Relaxed crystal structures

LiAg2In4 (P4/mmm), relaxed in r2SCAN:
{"group": "P4/mmm", "cell": {"a": 4.736, "c": 6.73}, "sites": [["Li", "1a", 0, 0, 0], ["Ag", "1b", 0, 0, 0.5], ["Ag", "1c", 0.5, 0.5, 0], ["In", "4i", 0, 0.5, 0.2616]]}

LiCu2Ga4 (P4/mmm), relaxed in r2SCAN:
{"group": "P4/mmm", "cell": {"a": 4.11, "c": 6.043}, "sites": [["Li", "1a", 0, 0, 0], ["Cu", "1b", 0, 0, 0.5], ["Cu", "1c", 0.5, 0.5, 0], ["Ga", "4i", 0, 0.5, 0.2693]]}

LiPd2In4 (P4/mmm), relaxed in r2SCAN:
{"group": "P4/mmm", "cell": {"a": 4.564, "c": 6.506}, "sites": [["Li", "1a", 0, 0, 0], ["Pd", "1b", 0, 0, 0.5], ["Pd", "1c", 0.5, 0.5, 0], ["In", "4i", 0, 0.5, 0.2605]]}

YPd2In4 (P4/mmm), relaxed in r2SCAN:
{"group": "P4/mmm", "cell": {"a": 4.565, "c": 7.278}, "sites": [["Y", "1a", 0, 0, 0], ["Pd", "1b", 0, 0, 0.5], ["Pd", "1c", 0.5, 0.5, 0], ["In", "4i", 0, 0.5, 0.2866]]}

MgPd2In4 (P4/mmm), relaxed in r2SCAN:
{"group": "P4/mmm", "cell": {"a": 4.525, "c": 6.919}, "sites": [["Mg", "1a", 0, 0, 0], ["Pd", "1b", 0, 0, 0.5], ["Pd", "1c", 0.5, 0.5, 0], ["In", "4i", 0, 0.5, 0.2731]]}

NaPd2In4 (P4/mmm), relaxed in r2SCAN:
{"group": "P4/mmm", "cell": {"a": 4.572, "c": 6.879}, "sites": [["Na", "1a", 0, 0, 0], ["Pd", "1b", 0, 0, 0.5], ["Pd", "1c", 0.5, 0.5, 0], ["In", "4i", 0, 0.5, 0.2736]]}
